Relaxed structures from a DFT study of interstitial O in amorphous InGaZnO4 of low density (5.53 g/cm³)

They can include metastable forms and reference structures, such as a clean host or a free molecule. Learned potentials proposed many of the starting structures, and made any amorphous part.

A periodic cell (Ga24In24O97Zn24), relaxed in r2SCAN:
169
Lattice="13.1285 0 0 0 13.1285 0 0 0 13.1285" pbc="T T T"
O 7.708 0.166 0.146
Zn 6.187 3.575 0.143
O 1.639 11.935 0.057
O 1.363 7.502 0.252
Zn 0.025 10.706 0.293
O 11.219 11.585 0.382
In 5.639 9.927 0.511
Zn 1.455 0.7 0.62
O 0.437 4.085 0.698
O 2.969 5.254 0.694
Ga 6.036 0.409 0.776
In 10.029 6.514 0.783
O 6.065 7.988 0.758
O 3.509 9.71 0.783
Zn 9.869 10.035 0.793
O 12.809 1.051 1.13
O 5.877 5.218 1.149
O 10.756 8.458 1.109
O 5.265 11.887 1.107
Zn 9.371 2.857 1.232
Zn 0.405 6.034 1.236
O 8.017 10.581 1.174
O 10.631 4.462 1.293
Ga 2.124 8.661 1.425
In 3.237 11.63 1.553
Zn 3.992 1.968 1.783
O 0.593 9.753 1.909
Zn 12.939 2.646 2.024
Ga 4.222 5.129 2.039
O 2.76 0.463 2.109
Zn 12.174 8.538 2.329
O 5.806 1.24 2.402
O 8.752 6.501 2.382
In 6.686 6.937 2.47
O 12.902 6.781 2.831
O 3.891 3.528 2.873
O 9.636 2.615 3.088
O 4.642 6.492 3.21
O 2.491 8.324 3.169
In 7.732 10.768 3.227
Zn 10.839 4.164 3.394
O 12.708 3.609 3.532
O 7.172 8.81 3.492
O 3.004 11.239 3.644
Zn 1.408 9.902 3.888
O 5.906 11.595 3.87
Zn 2.336 0.126 4.002
Ga 5.984 0.336 3.976
O 11.112 8.192 4.181
In 9.332 6.938 4.314
Ga 3.65 7.573 4.329
O 7.735 0.418 4.503
Ga 8.869 1.896 4.548
O 7.176 6.37 4.525
O 9.308 11.014 4.501
O 1.843 1.883 4.599
Ga 12.725 7.244 4.598
Ga 4.446 10.793 4.721
O 4.475 0.907 4.913
In 3.623 3.024 4.918
O 10.389 5.263 4.906
Ga 0.602 3.175 4.993
O 4.676 8.981 5.019
O 0.371 11.154 4.984
O 0.746 8.532 5.17
O 1 12.478 5.196
Ga 6.97 4.8 5.343
Zn 10.294 9.584 5.274
O 2.006 4.319 5.443
O 7.924 3.188 5.481
In 6.717 8.556 5.516
O 5.241 4.272 5.649
Zn 9.013 12.474 5.706
O 9.998 1.027 5.751
O 13.016 6.069 5.976
O 3.175 6.832 5.992
O 8.802 8.2 5.974
O 12.468 3.169 6.316
Ga 1.67 5.804 6.414
O 4.35 11.574 6.377
Zn 0.283 9.673 6.589
O 7.009 10.459 6.592
Ga 4.235 0.426 6.729
In 11.371 4.963 6.761
O 11.397 9.911 6.801
O 7.658 5.2 7.048
In 11.455 1.574 7.093
O 3.958 2.41 7.138
Ga 1.202 12.48 7.053
Ga 8.247 3.466 7.359
Ga 5.199 3.739 7.421
O 6.277 7.745 7.425
O 12.628 12.993 7.491
O 2.641 0.254 7.669
O 10.02 3.396 7.677
In 4.38 7.054 7.737
Ga 5.747 11.384 7.685
O 9.32 11.933 7.674
O 10.524 6.69 7.811
In 8.306 7.011 7.791
O 1.367 10.795 7.758
Zn 11.305 11.657 7.759
O 5.68 0.124 7.871
Ga 8.347 10.311 7.869
O 6.683 2.929 8.15
O 1.656 5.751 8.284
O 4.6 5.109 8.485
O 0.148 8.545 8.535
In 11.177 8.64 8.474
Zn 2.76 1.933 8.693
Zn 2.962 10.237 8.746
O 3.056 8.243 8.769
O 9.033 8.869 8.774
O 1.001 2.554 8.865
O 11.941 4.816 8.946
Ga 1.448 7.41 9.105
O 11.28 1.289 9.172
O 4.766 10.725 9.169
O 7.239 11.021 9.173
Zn 6.018 1.53 9.257
O 11.603 10.62 9.406
Zn 8.424 12.614 9.397
In 0.731 4.402 9.736
Ga 10.66 5.999 9.668
O 8.743 6.133 9.71
Zn 0.363 10.232 9.68
In 10.695 3.128 9.775
O 4.282 2.403 10.138
Zn 6.06 9.537 10.052
In 0.017 1.198 10.194
O 8.678 2.796 10.247
O 6.959 0.389 10.457
In 4.325 4.612 10.483
O 11.057 7.633 10.502
O 2.021 10.653 10.46
Zn 5.501 12.129 10.584
O 6.752 7.974 10.74
O 1.964 0.713 10.825
O 0.843 6.844 10.775
In 8.821 8.036 10.96
O 12.617 3.105 11.101
O 9.413 12.553 11.092
O 2.292 4.422 11.204
O 10.418 4.757 11.17
In 8.284 4.637 11.287
O 4.179 6.56 11.296
In 11.086 11.138 11.32
Ga 2.321 12.118 11.422
O 6.177 4.661 11.501
O 12.386 12.891 11.544
Ga 3.72 1.472 11.683
O 4.077 12.76 11.713
In 8.537 1.405 11.793
Ga 12.592 7.724 11.779
O 6.209 10.658 11.767
O 12.665 9.582 11.861
O 9.398 9.856 11.883
Zn 2.495 6.657 12.091
In 6.037 6.686 12.289
In 8.04 11.464 12.308
O 8.452 6.51 12.469
In 11.753 4.129 12.68
O 10.386 1.74 12.94
O 12.02 6.344 12.918
O 5.181 1.87 13.02
O 8.06 3.199 12.992
Ga 2.071 3.904 12.98
Ga 11.544 0.323 13.126
O 2.62 2.166 13.097

A periodic cell (Ga24In24O97Zn24), relaxed in HSE06:
169
Lattice="13.1285 0 0 0 13.1285 0 0 0 13.1285" pbc="T T T"
Ga 11.542 0.307 0.016
O 7.673 0.15 0.116
Zn 6.204 3.576 0.147
O 1.659 11.928 0.052
O 1.408 7.486 0.269
Zn 0.04 10.698 0.289
O 11.238 11.572 0.381
In 5.607 9.915 0.486
Zn 1.456 0.691 0.61
O 0.444 4.113 0.681
O 2.993 5.224 0.708
Ga 6.022 0.393 0.776
In 10.014 6.52 0.8
O 6.078 7.994 0.756
O 3.505 9.714 0.787
Zn 9.893 10.041 0.794
O 12.813 1.053 1.124
O 10.73 8.446 1.148
O 5.253 11.867 1.096
Zn 9.4 2.85 1.217
O 5.888 5.218 1.163
Zn 0.432 6.054 1.244
O 8.048 10.594 1.189
O 10.645 4.471 1.261
Ga 2.136 8.655 1.436
In 3.24 11.628 1.559
Zn 4.003 1.961 1.803
O 0.598 9.735 1.904
Zn 12.938 2.676 1.98
O 2.758 0.457 2.101
Ga 4.238 5.117 2.051
Zn 12.174 8.522 2.329
O 5.808 1.209 2.405
O 8.745 6.506 2.395
In 6.684 6.94 2.475
O 12.91 6.778 2.842
O 3.915 3.521 2.896
O 9.618 2.635 3.09
O 4.646 6.493 3.208
O 2.505 8.323 3.175
In 7.727 10.741 3.224
Zn 10.846 4.145 3.415
O 12.704 3.571 3.533
O 7.148 8.803 3.504
O 3.017 11.234 3.636
Zn 1.41 9.897 3.882
O 5.923 11.593 3.875
Zn 2.307 0.131 3.985
Ga 5.994 0.334 3.988
O 11.1 8.167 4.194
In 9.327 6.914 4.326
Ga 3.661 7.572 4.331
O 7.735 0.441 4.522
O 7.175 6.355 4.518
O 9.287 11.004 4.501
O 1.856 1.883 4.618
Ga 8.869 1.91 4.552
Ga 12.72 7.244 4.602
Ga 4.457 10.792 4.715
O 4.5 0.92 4.93
In 3.627 3.019 4.931
O 10.398 5.26 4.918
Ga 0.606 3.169 4.991
O 4.678 8.982 5.022
O 0.368 11.172 4.952
O 0.731 8.538 5.163
O 1.006 12.445 5.188
Zn 10.28 9.569 5.269
O 2.007 4.311 5.445
Ga 6.959 4.801 5.352
O 7.928 3.202 5.484
In 6.712 8.547 5.523
O 10.005 1.044 5.749
O 5.239 4.265 5.665
Zn 9.023 12.486 5.689
O 13.019 6.065 5.972
O 3.175 6.824 5.989
O 8.786 8.177 5.967
O 12.474 3.171 6.318
Ga 1.669 5.796 6.407
O 4.354 11.578 6.366
Zn 0.262 9.686 6.572
O 6.988 10.432 6.615
Ga 4.23 0.422 6.727
In 11.381 4.964 6.765
O 11.379 9.903 6.801
O 7.661 5.207 7.047
Ga 1.18 12.484 7.044
In 11.463 1.581 7.084
O 3.967 2.41 7.153
Ga 8.253 3.48 7.352
Ga 5.2 3.742 7.434
O 6.264 7.715 7.413
O 12.592 12.981 7.425
O 2.619 0.267 7.635
O 10.02 3.408 7.684
In 4.372 7.043 7.729
O 1.353 10.802 7.748
Ga 5.729 11.376 7.685
O 9.299 11.93 7.668
O 10.522 6.69 7.809
In 8.302 7.011 7.792
Zn 11.282 11.65 7.758
O 5.652 0.112 7.89
Ga 8.333 10.315 7.876
O 6.693 2.941 8.15
O 1.637 5.755 8.276
O 4.592 5.11 8.495
O 0.131 8.548 8.529
In 11.166 8.643 8.468
Zn 2.758 1.928 8.687
O 3.047 8.225 8.752
O 9.026 8.867 8.761
Zn 2.955 10.221 8.751
O 1.014 2.56 8.907
O 11.945 4.824 8.947
Ga 1.432 7.414 9.088
O 11.335 1.326 9.161
Zn 6.015 1.539 9.247
O 4.765 10.706 9.163
O 7.231 11.021 9.181
O 11.588 10.622 9.409
Zn 8.415 12.608 9.404
Zn 0.356 10.251 9.641
In 0.736 4.408 9.726
Ga 10.65 6.004 9.651
O 8.737 6.141 9.709
In 10.703 3.137 9.768
Zn 6.069 9.541 10.064
In 0.021 1.233 10.246
O 4.281 2.422 10.16
O 8.71 2.792 10.273
O 6.965 0.407 10.444
O 2.006 10.665 10.447
In 4.338 4.624 10.493
O 11.048 7.635 10.483
Zn 5.521 12.132 10.577
O 1.956 0.705 10.833
O 0.843 6.877 10.769
O 6.767 7.984 10.77
In 8.827 8.031 10.964
O 12.613 3.139 11.115
O 10.419 4.769 11.149
O 9.401 12.529 11.099
O 2.29 4.461 11.203
In 8.295 4.63 11.293
O 4.201 6.556 11.313
In 11.084 11.142 11.321
Ga 2.331 12.116 11.417
O 6.192 4.673 11.505
O 12.367 12.904 11.547
Ga 3.721 1.476 11.69
Ga 12.575 7.739 11.745
O 4.082 12.769 11.685
In 8.537 1.392 11.799
O 6.216 10.663 11.776
O 12.649 9.585 11.864
O 9.404 9.849 11.884
Zn 2.497 6.659 12.067
In 6.051 6.687 12.296
In 8.047 11.446 12.328
O 8.475 6.505 12.465
In 11.779 4.23 12.653
O 12.02 6.388 12.915
O 10.341 1.668 12.974
O 8.067 3.194 12.984
Ga 2.08 3.911 12.972
O 5.163 1.87 13.051
O 2.601 2.17 13.076

A periodic cell (Ga24In24O97Zn24, charge -1, net moment 1 μB), relaxed in r2SCAN:
169
Lattice="13.1285 0 0 0 13.1285 0 0 0 13.1285" pbc="T T T"
Ga 11.572 0.319 0.046
O 7.763 0.1 0.138
Zn 6.202 3.543 0.084
O 1.679 11.769 0.05
O 2.81 2.309 0.157
O 1.313 7.576 0.232
Zn 13.123 10.689 0.315
Zn 1.506 0.702 0.387
O 11.221 11.572 0.357
In 5.708 9.896 0.512
Zn 9.805 10.093 0.742
Ga 6.096 0.362 0.782
O 0.478 4.119 0.796
In 10.031 6.566 0.765
O 6.114 7.951 0.802
O 3.567 9.615 0.849
O 2.835 5.35 0.984
O 5.252 11.863 1.029
O 12.903 1.012 1.134
O 5.859 5.172 1.117
O 10.74 8.537 1.062
O 7.922 10.544 1.106
Zn 9.402 2.852 1.161
O 10.604 4.484 1.258
Ga 2.131 8.664 1.493
Zn 1.028 6.057 1.649
In 3.26 11.567 1.561
Zn 3.982 1.908 1.847
O 2.698 0.384 2.046
Zn 13.04 2.635 2.017
O 0.582 9.742 1.983
Ga 4.287 5.135 2.118
Zn 12.158 8.444 2.26
O 5.776 1.161 2.407
O 8.802 6.54 2.393
In 6.742 6.891 2.518
O 12.806 6.671 2.8
O 3.969 3.515 2.91
O 9.492 2.712 3.043
O 2.348 7.609 2.962
In 7.696 10.712 3.187
Zn 10.802 4.178 3.32
O 4.788 6.43 3.319
O 12.652 3.591 3.527
O 7.1 8.771 3.519
O 3.017 10.857 3.525
Zn 1.789 0.2 3.741
Zn 1.152 10.277 3.917
O 5.858 11.521 3.857
Ga 5.994 0.264 3.982
O 11.128 8.143 4.175
O 1.803 2.008 4.261
Ga 3.599 7.502 4.264
O 9.366 10.903 4.336
O 7.784 0.3 4.368
In 9.381 6.865 4.355
Ga 8.823 1.86 4.478
Ga 12.789 7.285 4.534
O 7.291 6.235 4.57
Ga 4.399 10.703 4.717
O 0.791 12.046 4.655
In 3.713 2.959 4.892
O 10.44 5.196 4.918
O 4.608 0.956 4.962
Ga 0.523 3.115 4.966
O 0.723 8.731 4.981
O 4.591 8.877 5.048
Zn 10.27 9.519 5.286
O 10.101 0.978 5.488
Ga 7.065 4.692 5.473
In 6.689 8.478 5.525
Zn 9.152 12.403 5.525
O 7.885 3.003 5.582
O 5.268 4.296 5.699
O 1.972 3.983 5.873
O 13.087 6.103 5.924
O 3.1 6.717 5.925
O 8.799 8.16 5.977
O 4.312 11.573 6.341
O 12.519 3.07 6.393
Ga 1.667 5.684 6.471
Ga 0.988 12.347 6.478
O 6.888 10.351 6.621
Ga 4.091 0.406 6.692
Zn 0.355 9.377 6.713
O 11.51 9.765 6.735
In 11.41 4.933 6.77
O 2.237 0.494 6.877
In 11.251 1.532 7.094
O 3.922 2.412 7.071
O 7.795 5.016 7.149
O 12.474 12.918 7.06
O 1.49 10.789 7.304
O 6.271 7.578 7.373
O 9.402 11.699 7.36
Zn 2.03 2.349 7.493
Ga 8.264 3.135 7.51
Ga 5.149 3.744 7.463
In 4.335 7.021 7.648
Zn 11.326 11.553 7.638
O 10.114 3.452 7.691
Ga 5.693 11.391 7.678
O 10.566 6.687 7.808
In 8.326 6.912 7.765
Ga 8.279 10.332 7.864
O 8.81 1.243 8.003
O 5.311 0.084 8.067
O 6.561 2.949 8.273
O 1.648 5.765 8.325
O 4.49 5.12 8.496
In 11.123 8.657 8.482
Zn 2.893 10.306 8.523
O 0.17 8.596 8.571
O 3.049 8.274 8.681
O 8.958 8.867 8.762
O 12.032 4.862 8.976
O 1.177 2.626 9.079
Ga 1.473 7.434 9.105
O 4.728 10.59 9.104
O 7.216 11.287 9.062
O 11.545 1.326 9.163
Zn 8.307 12.946 9.184
Zn 5.808 1.578 9.362
O 11.583 10.635 9.372
Ga 10.705 6.012 9.678
O 8.783 6.16 9.72
In 10.811 3.126 9.772
In 0.779 4.483 9.871
Zn 0.271 10.141 9.933
Zn 5.838 9.402 10.069
O 8.777 2.784 10.19
O 1.944 10.934 10.171
In 0.144 1.276 10.329
O 4.353 2.539 10.36
O 6.873 0.472 10.527
In 4.339 4.644 10.521
O 11.076 7.677 10.473
Zn 5.519 12.123 10.459
O 6.736 7.962 10.737
O 0.855 6.897 10.767
In 8.815 8.059 10.92
O 9.33 12.586 10.922
O 12.679 3.173 11.193
In 8.33 4.637 11.245
O 10.46 4.748 11.156
In 11.004 11.274 11.244
O 1.852 0.794 11.426
O 2.3 4.584 11.369
O 4.194 6.582 11.388
O 6.234 4.705 11.484
Ga 2.356 12.104 11.45
O 4.084 12.782 11.559
O 12.364 12.916 11.552
O 6.142 10.604 11.695
In 8.521 1.389 11.757
Ga 3.797 1.519 11.775
Ga 12.622 7.749 11.829
O 12.715 9.615 11.807
O 9.381 9.909 11.824
Zn 2.476 6.735 12.095
In 7.964 11.48 12.132
In 6.093 6.674 12.327
O 8.463 6.537 12.447
In 11.858 4.315 12.727
O 8.081 3.195 12.915
O 11.933 6.427 12.875
O 10.349 1.651 12.967
O 5.29 1.806 13.023
Ga 2.111 3.966 13.098

A periodic cell (Ga24In24O97Zn24, charge -1, net moment 1 μB), relaxed in HSE06:
169
Lattice="13.1285 0 0 0 13.1285 0 0 0 13.1285" pbc="T T T"
O 1.674 11.775 0.046
O 7.735 0.099 0.119
Ga 11.532 0.278 0.063
O 2.784 2.305 0.128
Zn 6.215 3.554 0.097
O 1.353 7.556 0.259
Zn 0 10.674 0.305
Zn 1.484 0.702 0.379
O 11.213 11.536 0.358
In 5.689 9.9 0.504
Zn 9.808 10.07 0.744
Ga 6.079 0.36 0.769
O 0.454 4.115 0.754
In 9.998 6.556 0.774
O 6.112 7.962 0.799
O 3.569 9.636 0.843
O 2.832 5.297 1.015
O 5.224 11.867 0.999
O 12.873 0.984 1.116
O 5.853 5.173 1.131
O 10.695 8.505 1.119
O 7.922 10.548 1.114
Zn 9.409 2.849 1.161
O 10.616 4.481 1.233
Ga 2.155 8.667 1.493
In 3.249 11.586 1.545
Zn 1.099 6.075 1.705
Zn 3.986 1.896 1.836
Zn 12.961 2.648 1.933
O 2.67 0.396 2.048
O 0.594 9.733 1.968
Ga 4.292 5.101 2.137
Zn 12.183 8.412 2.227
O 5.787 1.147 2.394
O 8.774 6.494 2.394
In 6.729 6.889 2.515
O 12.835 6.663 2.821
O 3.977 3.479 2.918
O 9.504 2.717 3.05
O 2.381 7.632 2.97
In 7.725 10.687 3.189
Zn 10.822 4.163 3.335
O 4.789 6.407 3.325
O 12.643 3.486 3.519
O 7.157 8.751 3.523
O 3.042 10.877 3.501
Zn 1.792 0.209 3.753
O 5.908 11.539 3.822
Zn 1.174 10.281 3.906
Ga 6.039 0.284 3.975
O 11.098 8.129 4.159
In 9.364 6.855 4.343
Ga 3.626 7.499 4.274
O 9.369 10.923 4.348
O 7.813 0.339 4.396
O 1.837 1.919 4.516
Ga 8.862 1.88 4.501
Ga 12.752 7.299 4.54
O 7.283 6.237 4.57
Ga 4.448 10.705 4.659
O 0.837 12.035 4.693
In 3.69 2.992 4.91
O 10.467 5.221 4.908
O 4.664 0.989 4.964
Ga 0.577 3.171 4.954
O 0.676 8.757 4.957
O 4.65 8.89 4.973
Zn 10.275 9.511 5.266
O 10.135 1.008 5.526
O 2.003 4.266 5.474
Ga 7.054 4.701 5.475
In 6.706 8.468 5.521
Zn 9.177 12.431 5.536
O 7.897 3.026 5.578
O 5.267 4.3 5.71
O 13.054 6.204 5.987
O 3.11 6.838 5.976
O 8.8 8.143 5.974
O 4.377 11.557 6.286
O 12.575 3.157 6.391
Ga 1.665 5.759 6.42
Ga 1.033 12.312 6.511
Ga 4.168 0.354 6.637
O 6.912 10.339 6.613
Zn 0.334 9.365 6.706
O 11.489 9.783 6.74
In 11.414 4.96 6.768
O 2.359 0.332 7.044
In 11.367 1.58 7.056
O 3.886 2.453 7.061
O 7.803 5.034 7.138
O 12.526 12.926 7.081
O 1.489 10.74 7.326
O 6.267 7.583 7.369
O 9.392 11.729 7.394
Ga 8.259 3.159 7.49
Ga 5.129 3.774 7.469
Zn 11.331 11.578 7.646
O 10.117 3.446 7.666
In 4.342 7.043 7.689
Ga 5.71 11.371 7.665
Zn 2.21 2.066 7.825
O 10.55 6.687 7.812
In 8.321 6.917 7.763
Ga 8.3 10.32 7.845
O 5.39 0.084 8.009
O 8.71 1.264 8.052
O 6.55 2.993 8.265
O 1.627 5.742 8.289
O 4.483 5.14 8.518
In 11.111 8.657 8.463
O 0.148 8.573 8.569
Zn 2.887 10.28 8.569
O 3.035 8.247 8.73
O 8.965 8.858 8.75
O 12.015 4.869 8.976
O 11.528 1.351 9.135
O 1.099 2.595 9.113
Ga 1.448 7.405 9.083
O 4.728 10.617 9.092
O 7.214 11.198 9.078
Zn 8.303 12.88 9.207
Zn 5.848 1.585 9.332
O 11.569 10.629 9.373
In 10.777 3.138 9.74
Ga 10.678 6.013 9.663
O 8.761 6.164 9.717
In 0.759 4.473 9.846
Zn 0.257 10.127 9.918
Zn 5.949 9.492 10.049
O 8.771 2.784 10.214
O 1.924 10.92 10.195
O 4.335 2.54 10.339
In 0.058 1.279 10.386
O 11.055 7.678 10.448
O 6.86 0.461 10.517
In 4.342 4.645 10.532
Zn 5.494 12.139 10.477
O 0.835 6.896 10.757
O 6.74 7.994 10.757
In 8.806 8.045 10.918
O 9.315 12.56 10.942
O 10.441 4.758 11.132
O 12.634 3.193 11.184
In 8.322 4.631 11.249
In 10.982 11.245 11.242
O 2.28 4.579 11.347
O 1.8 0.788 11.407
O 4.193 6.555 11.415
Ga 2.325 12.118 11.441
O 6.234 4.72 11.492
O 4.044 12.808 11.541
O 12.306 12.897 11.555
O 6.146 10.638 11.714
In 8.513 1.382 11.758
Ga 3.785 1.535 11.77
Ga 12.57 7.747 11.767
O 12.695 9.601 11.799
O 9.372 9.89 11.828
Zn 2.457 6.742 12.07
In 7.971 11.469 12.168
In 6.09 6.691 12.32
O 8.46 6.533 12.44
In 11.854 4.38 12.693
O 8.079 3.188 12.914
O 11.892 6.466 12.857
O 10.302 1.59 12.995
O 5.264 1.817 13.034
Ga 2.092 3.968 13.082

A periodic cell (Ga24In24O97Zn24, charge -2), relaxed in r2SCAN:
169
Lattice="13.1285 0 0 0 13.1285 0 0 0 13.1285" pbc="T T T"
Ga 11.572 0.327 0.05
O 7.764 0.097 0.129
Zn 6.194 3.544 0.1
O 1.683 11.764 0.054
O 2.799 2.309 0.173
O 1.329 7.579 0.243
Zn 13.114 10.689 0.317
O 11.217 11.58 0.349
Zn 1.5 0.695 0.394
In 5.736 9.908 0.505
Zn 9.781 10.114 0.722
Ga 6.105 0.364 0.79
O 0.478 4.13 0.815
In 10.037 6.594 0.765
O 6.101 7.953 0.819
O 3.582 9.62 0.853
O 2.842 5.348 1.002
O 5.249 11.869 1.018
O 12.902 1.015 1.145
O 5.856 5.172 1.141
O 10.741 8.57 1.055
O 7.896 10.547 1.092
Zn 9.408 2.879 1.155
O 10.609 4.517 1.252
Ga 2.14 8.674 1.494
In 3.267 11.565 1.57
Zn 1.04 6.076 1.666
Zn 3.978 1.901 1.86
Zn 13.042 2.64 2.031
O 0.586 9.747 1.988
O 2.691 0.377 2.058
Ga 4.286 5.13 2.143
Zn 12.142 8.459 2.279
O 5.767 1.153 2.418
O 8.807 6.588 2.394
In 6.741 6.889 2.537
O 12.807 6.685 2.81
O 3.954 3.508 2.926
O 9.447 2.782 3.026
O 2.361 7.604 2.951
In 7.691 10.709 3.184
Zn 10.799 4.187 3.324
O 4.787 6.425 3.344
O 12.645 3.591 3.542
O 7.069 8.774 3.532
O 3.021 10.853 3.535
Zn 1.773 0.192 3.75
Zn 1.155 10.268 3.927
O 5.854 11.523 3.863
Ga 6.005 0.268 4.001
O 11.134 8.164 4.182
O 7.801 0.295 4.339
O 1.778 2.002 4.261
Ga 3.589 7.501 4.275
O 9.392 10.897 4.269
In 9.387 6.878 4.363
Ga 8.867 1.846 4.451
O 7.308 6.21 4.576
Ga 12.778 7.285 4.551
Ga 4.403 10.704 4.732
O 0.782 12.032 4.664
In 3.696 2.952 4.91
O 10.464 5.222 4.916
O 4.611 0.952 4.981
Ga 0.467 3.061 4.999
O 0.763 8.704 4.983
O 4.572 8.874 5.071
O 10.266 0.949 5.249
Zn 10.256 9.551 5.306
Ga 7.1 4.659 5.488
In 6.683 8.469 5.54
Zn 9.222 12.437 5.47
O 7.925 2.981 5.562
O 5.286 4.266 5.692
O 1.929 3.949 5.905
O 13.079 6.101 5.942
O 3.094 6.683 5.923
O 8.796 8.157 5.982
O 12.462 3.005 6.417
O 4.318 11.583 6.352
Ga 1.653 5.663 6.481
Ga 0.956 12.358 6.488
O 6.862 10.325 6.633
Ga 4.068 0.412 6.713
Zn 0.397 9.353 6.718
O 11.565 9.703 6.716
In 11.405 4.9 6.778
O 2.212 0.506 6.867
In 11.064 1.469 7.101
O 3.91 2.415 7.078
O 12.452 12.925 7.083
O 7.766 4.965 7.181
O 9.484 11.531 7.182
O 1.497 10.798 7.305
O 6.266 7.552 7.377
Zn 1.997 2.366 7.482
Ga 8.282 2.966 7.515
Ga 5.179 3.725 7.459
In 4.332 6.992 7.642
Zn 11.361 11.504 7.605
O 10.099 3.496 7.721
Ga 5.712 11.409 7.684
O 8.884 1.172 7.752
O 10.559 6.678 7.81
In 8.321 6.865 7.758
Ga 8.282 10.344 7.853
O 5.232 0.074 8.129
O 6.559 2.883 8.265
O 1.674 5.765 8.337
O 4.512 5.099 8.5
In 11.115 8.649 8.47
Zn 2.907 10.314 8.516
O 0.182 8.591 8.581
O 3.065 8.274 8.676
O 8.944 8.866 8.764
O 12.05 4.876 8.983
O 7.26 11.399 8.997
O 1.235 2.636 9.118
Ga 1.488 7.436 9.111
O 4.75 10.577 9.103
Zn 8.318 13.118 9.098
O 11.556 1.349 9.174
Zn 5.775 1.576 9.394
O 11.586 10.625 9.366
Ga 10.708 6.013 9.677
O 8.782 6.175 9.735
In 10.784 3.131 9.766
In 0.782 4.487 9.886
Zn 0.275 10.141 9.931
Zn 5.774 9.353 10.087
O 8.764 2.829 10.248
O 1.955 10.928 10.172
In 0.145 1.295 10.328
O 4.345 2.55 10.39
Zn 5.52 12.134 10.423
O 6.877 0.484 10.539
In 4.34 4.652 10.528
O 11.081 7.684 10.467
O 0.863 6.907 10.774
O 6.721 7.955 10.755
In 8.804 8.073 10.903
O 9.339 12.623 10.893
O 12.697 3.186 11.213
O 10.477 4.771 11.16
In 10.996 11.307 11.221
In 8.336 4.652 11.267
O 1.85 0.791 11.439
O 2.304 4.602 11.391
O 4.194 6.598 11.386
O 6.227 4.713 11.506
Ga 2.359 12.103 11.453
O 4.088 12.783 11.547
O 12.373 12.925 11.558
O 6.136 10.603 11.669
In 8.524 1.41 11.765
Ga 3.786 1.516 11.791
Ga 12.612 7.762 11.81
O 12.722 9.624 11.804
O 9.371 9.932 11.803
Zn 2.477 6.735 12.102
In 7.95 11.516 12.053
In 6.088 6.674 12.35
O 8.465 6.559 12.454
In 11.868 4.34 12.728
O 8.067 3.208 12.944
O 11.943 6.453 12.883
O 10.352 1.662 12.979
O 5.278 1.806 13.043
Ga 2.109 3.97 13.115
